Relaxed structures from a DFT study of a 4-layer stack of InSe in AbbA BccB CbbC BaaB stacking; sites lettered from the bottom, anions in capitals

They can include metastable forms, forms that only their symmetry keeps from distorting, and reference structures, such as a clean host or a free molecule. Many lattices were held, and may come from another functional.

A free-standing sheet (8 In and 8 Se atoms), relaxed in r2SCAN+rVV10:
16
Lattice="3.4685 -2.0026 0 3.4685 2.0026 0 0 0 45" pbc="T T F"
Se 0 0 7.107
In 2.312 0 8.386
In 2.312 0 11.174
Se 0 0 12.454
Se 2.312 0 15.574
In 4.625 0 16.852
In 4.625 0 19.64
Se 2.312 0 20.919
Se 4.625 0 24.08
In 2.312 0 25.359
In 2.312 0 28.147
Se 4.625 0 29.427
Se 2.312 0 32.547
In 0 0 33.826
In 0 0 36.613
Se 2.312 0 37.893

A free-standing sheet (8 In and 8 Se atoms), relaxed in rev-vdW-DF2:
16
Lattice="3.4942 -2.0174 0 3.4942 2.0174 0 0 0 46" pbc="T T F"
Se 0 0 7.649
In 2.329 0 8.948
In 2.329 0 11.752
Se 0 0 13.054
Se 2.329 0 16.057
In 4.659 0 17.357
In 4.659 0 20.162
Se 2.329 0 21.463
Se 4.659 0 24.536
In 2.329 0 25.836
In 2.329 0 28.642
Se 4.659 0 29.943
Se 2.329 0 32.948
In 0 0 34.248
In 0 0 37.053
Se 2.329 0 38.352

A free-standing sheet (8 In and 8 Se atoms), relaxed in optB86b-vdW:
16
Lattice="3.4831 -2.011 0 3.4831 2.011 0 0 0 46" pbc="T T F"
Se 0 0 7.635
In 2.322 0 8.939
In 2.322 0 11.737
Se 0 0 13.044
Se 2.322 0 16.053
In 4.644 0 17.357
In 4.644 0 20.156
Se 2.322 0 21.463
Se 4.644 0 24.536
In 2.322 0 25.842
In 2.322 0 28.641
Se 4.644 0 29.947
Se 2.322 0 32.958
In 0 0 34.264
In 0 0 37.062
Se 2.322 0 38.366

A free-standing sheet (8 In and 8 Se atoms), relaxed in LDA:
16
Lattice="3.422 -1.9757 0 3.422 1.9757 0 0 0 45" pbc="T T F"
Se 0 0 7.519
In 2.281 0 8.801
In 2.281 0 11.544
Se 0 0 12.831
Se 2.281 0 15.706
In 4.563 0 16.992
In 4.563 0 19.736
Se 2.281 0 21.023
Se 4.563 0 23.976
In 2.281 0 25.263
In 2.281 0 28.007
Se 4.563 0 29.294
Se 2.281 0 32.171
In 0 0 33.457
In 0 0 36.199
Se 2.281 0 37.481
